Relaxed structures: R-3c LaAlO3(0001) on R-3m LiRhO2(0001)

2 cells of LaAlO3(0001) on 6 of LiRhO2(0001), with [2-1-10] along [10-10]; the film is strained by −1.8% and −1.8% in the plane and +0.8% along its normal. The learned potential PET-MAD placed the film on the substrate, for up to three pairs of terminations. DFT then relaxed up to 6 Å on each side of the interface, with the rest of the substrate held and the rest of the film rigid, and the same atoms of each slab alone.

The interface (18 Al, 18 La, 24 Li, 102 O and 24 Rh atoms), relaxed in r2SCAN+rVV10:
186
Lattice="0 5.2556 0 -9.1029 0 0 0 0 53.76" pbc="T T F"
Li -6.068 3.55 7.178
Li -3.034 3.55 7.178
Li 0 3.55 7.178
O -7.587 2.678 7.95
O -4.553 2.678 7.95
O -1.518 2.678 7.95
O -6.07 5.221 8.021
O -3.035 5.221 8.021
O -0.001 5.221 8.021
Rh -6.07 1.746 9.04
Rh -3.036 1.746 9.04
Rh -0.002 1.746 9.04
Rh -7.587 4.392 9.111
Rh -4.553 4.392 9.111
Rh -1.519 4.392 9.111
O -7.589 0.913 10.144
O -4.554 0.913 10.144
O -1.52 0.913 10.144
O -6.07 3.472 10.177
O -3.035 3.472 10.177
O -0.001 3.472 10.177
Li -7.582 2.633 11.389
Li -4.548 2.633 11.389
Li -1.514 2.633 11.389
Li -9.098 5.253 11.407
Li -6.063 5.253 11.407
Li -3.029 5.253 11.407
O -6.069 1.752 12.624
O -3.034 1.752 12.624
O 0 1.752 12.624
O -7.586 4.38 12.624
O -4.551 4.38 12.624
O -1.517 4.38 12.624
Rh -7.586 0.876 13.71
Rh -4.551 0.876 13.71
Rh -1.517 0.876 13.71
Rh -6.069 3.504 13.71
Rh -3.034 3.504 13.71
Rh 0 3.504 13.71
O -6.069 0 14.795
O -3.034 0 14.795
O 0 0 14.795
O -7.586 2.628 14.795
O -4.551 2.628 14.795
O -1.517 2.628 14.795
Li -6.069 1.752 16.038
Li -3.034 1.752 16.038
Li 0 1.752 16.038
Li -7.586 4.38 16.038
Li -4.551 4.38 16.038
Li -1.517 4.38 16.038
O -7.586 0.876 17.282
O -4.551 0.876 17.282
O -1.517 0.876 17.282
O -6.069 3.504 17.282
O -3.034 3.504 17.282
O 0 3.504 17.282
Rh -6.069 0 18.367
Rh -3.034 0 18.367
Rh 0 0 18.367
Rh -7.586 2.628 18.367
Rh -4.551 2.628 18.367
Rh -1.517 2.628 18.367
O -6.069 1.752 19.452
O -3.034 1.752 19.452
O 0 1.752 19.452
O -7.586 4.38 19.452
O -4.551 4.38 19.452
O -1.517 4.38 19.452
Li -7.591 0.89 20.688
Li -4.56 0.87 20.695
Li -1.511 0.893 20.698
Li -6.061 3.488 20.698
Li -3.033 3.51 20.701
Li -0.023 3.487 20.698
O -3.049 0.026 21.949
O -7.584 2.574 21.934
O -1.502 2.636 21.933
O -0.013 5.248 21.93
O -6.066 5.253 21.944
O -4.581 2.667 21.957
Rh -9.095 1.727 23.035
Rh -6.084 1.738 23.047
Rh -3.041 1.78 23.008
Rh -7.595 4.362 22.982
Rh -4.562 4.404 23.045
Rh -1.519 4.392 23.018
O -7.595 0.809 24.08
O -4.517 0.925 24.115
O -1.552 0.872 24.063
O -6.092 3.507 24.064
O -3.045 3.543 24.142
O -0.013 3.499 24.101
Li -1.506 2.537 25.026
Li -3.043 0.281 25.367
Li -7.882 4.406 25.377
La -4.841 2.685 25.991
O -2.476 1.974 26.495
O -4.478 4.92 26.744
O -6.925 3.758 26.831
Al -6.108 5.053 27.789
Al -1.791 2.578 27.94
O -5.529 1.481 28.349
O -0.966 4.034 28.441
La -3.25 0.019 28.74
La -7.747 2.606 28.749
O -7.665 0.089 28.84
O -0.885 1.405 28.851
O -3.199 2.683 28.967
O -5.422 4.081 29.097
Al -0.192 5.21 29.759
Al -4.776 2.582 29.884
O -4.134 1.086 30.852
O -6.349 2.486 30.912
O -8.644 3.766 30.855
O -1.785 5.152 30.892
La -6.345 5.173 31.046
O -8.599 1.122 31.091
La -1.747 2.549 31.061
O -4.008 3.687 31.182
Al -7.841 2.518 32.059
Al -3.291 5.141 32.06
O -6.988 1.294 33.186
O -2.599 1.296 33.185
O -0.24 2.462 33.189
La -4.796 2.561 33.187
O -7.151 3.923 33.185
O -2.437 3.921 33.186
O -4.792 5.09 33.189
La -0.245 5.188 33.187
Al -1.76 2.559 34.285
Al -6.312 5.187 34.285
O -7.83 0.028 35.382
O -5.472 1.194 35.385
O -1.083 1.196 35.381
La -7.832 2.56 35.384
O -3.279 2.656 35.382
O -5.635 3.824 35.381
O -0.92 3.822 35.385
La -3.28 5.188 35.384
Al -4.795 2.56 36.481
Al -0.243 5.187 36.481
O -8.668 1.296 37.578
O -3.954 1.294 37.578
O -6.309 2.462 37.581
La -1.762 2.561 37.58
O -8.505 3.921 37.578
O -4.116 3.923 37.578
O -1.757 5.09 37.581
La -6.313 5.188 37.58
Al -7.829 2.559 38.677
Al -3.277 5.187 38.677
O -4.796 0.028 39.774
O -7.152 1.196 39.773
O -2.437 1.194 39.777
La -4.797 2.56 39.776
O -0.244 2.656 39.774
O -6.989 3.822 39.777
O -2.6 3.824 39.773
La -0.246 5.188 39.776
Al -1.763 2.579 40.873
Al -6.313 5.192 40.879
La -7.783 2.557 41.948
O -1.142 4.009 41.895
O -7.835 5.136 41.927
La -3.319 5.192 41.916
O -5.595 1.296 41.959
O -0.907 1.37 42.015
O -3.28 2.469 42.003
O -5.484 3.918 42.008
Al -0.229 5.21 43.021
Al -4.813 2.539 43.183
O -8.749 3.738 43.918
La -1.734 2.563 44.102
O -1.709 0.041 44.166
O -8.439 1.109 44.236
O -4.111 1.165 44.242
O -6.38 2.581 44.173
O -3.924 3.808 44.212
La -6.339 5.164 44.179
Al -3.245 5.159 45.087
Al -7.913 2.771 45.172
O -7.328 4.268 46.062
O -0.268 2.413 46.202
La -0.344 0.035 46.385
O -2.574 5.089 46.639

The strained slab of R-3c LaAlO3(0001) alone (18 Al, 18 La and 54 O atoms), relaxed in r2SCAN+rVV10:
90
Lattice="0 5.2556 0 -9.1029 0 0 0 0 33.6" pbc="T T F"
O -2.501 2.72 6.637
La -4.716 2.46 6.811
O -4.754 0.057 7.075
O -6.798 3.492 7.206
Al -6.222 4.979 8.107
Al -1.815 2.588 8.18
O -0.939 1.315 9.002
O -5.714 1.384 9.014
O -3.333 2.439 9.111
La -7.815 2.572 9.079
O -1.116 3.924 9.062
O -7.769 5.163 9.092
La -3.308 5.179 9.141
O -5.397 4.017 9.366
Al -0.234 5.201 10.089
Al -4.818 2.53 10.242
O -4.147 1.101 11.243
O -1.766 0.02 11.263
O -8.556 1.192 11.306
O -6.316 2.601 11.34
La -1.734 2.551 11.345
O -8.662 3.822 11.259
La -6.366 5.186 11.327
O -3.902 3.716 11.386
Al -7.837 2.549 12.395
Al -3.284 5.159 12.398
O -6.996 1.289 13.504
O -2.607 1.291 13.503
O -0.248 2.458 13.507
La -4.804 2.556 13.505
O -7.158 3.918 13.503
O -2.444 3.916 13.504
O -4.799 5.085 13.507
La -0.253 5.183 13.505
Al -1.768 2.554 14.603
Al -6.319 5.182 14.603
O -7.838 0.023 15.7
O -5.479 1.189 15.703
O -1.091 1.191 15.699
La -7.839 2.555 15.702
O -3.287 2.651 15.7
O -5.642 3.819 15.699
O -0.928 3.817 15.703
La -3.288 5.183 15.702
Al -4.803 2.555 16.799
Al -0.251 5.183 16.799
O -8.675 1.291 17.896
O -3.961 1.289 17.896
O -6.316 2.458 17.899
La -1.77 2.556 17.898
O -8.513 3.916 17.896
O -4.124 3.918 17.896
O -1.765 5.085 17.899
La -6.321 5.183 17.898
Al -7.837 2.554 18.995
Al -3.285 5.182 18.995
O -4.804 0.023 20.092
O -7.159 1.191 20.091
O -2.445 1.189 20.095
La -4.805 2.555 20.094
O -0.252 2.651 20.092
O -6.996 3.817 20.095
O -2.608 3.819 20.091
La -0.254 5.183 20.094
Al -1.77 2.574 21.191
Al -6.32 5.187 21.197
O -1.15 4.004 22.213
O -7.843 5.131 22.245
La -3.326 5.187 22.234
O -5.602 1.291 22.277
O -0.915 1.365 22.333
O -3.287 2.465 22.321
La -7.791 2.552 22.266
O -5.492 3.913 22.326
Al -0.237 5.205 23.339
Al -4.82 2.534 23.501
O -8.757 3.733 24.236
La -1.742 2.558 24.42
O -1.716 0.036 24.484
O -6.388 2.576 24.491
O -3.932 3.803 24.53
La -6.347 5.159 24.497
O -8.447 1.104 24.554
O -4.118 1.161 24.56
Al -3.253 5.154 25.405
Al -7.921 2.766 25.49
O -7.336 4.263 26.38
O -0.276 2.408 26.52
La -0.351 0.03 26.703
O -2.582 5.084 26.957
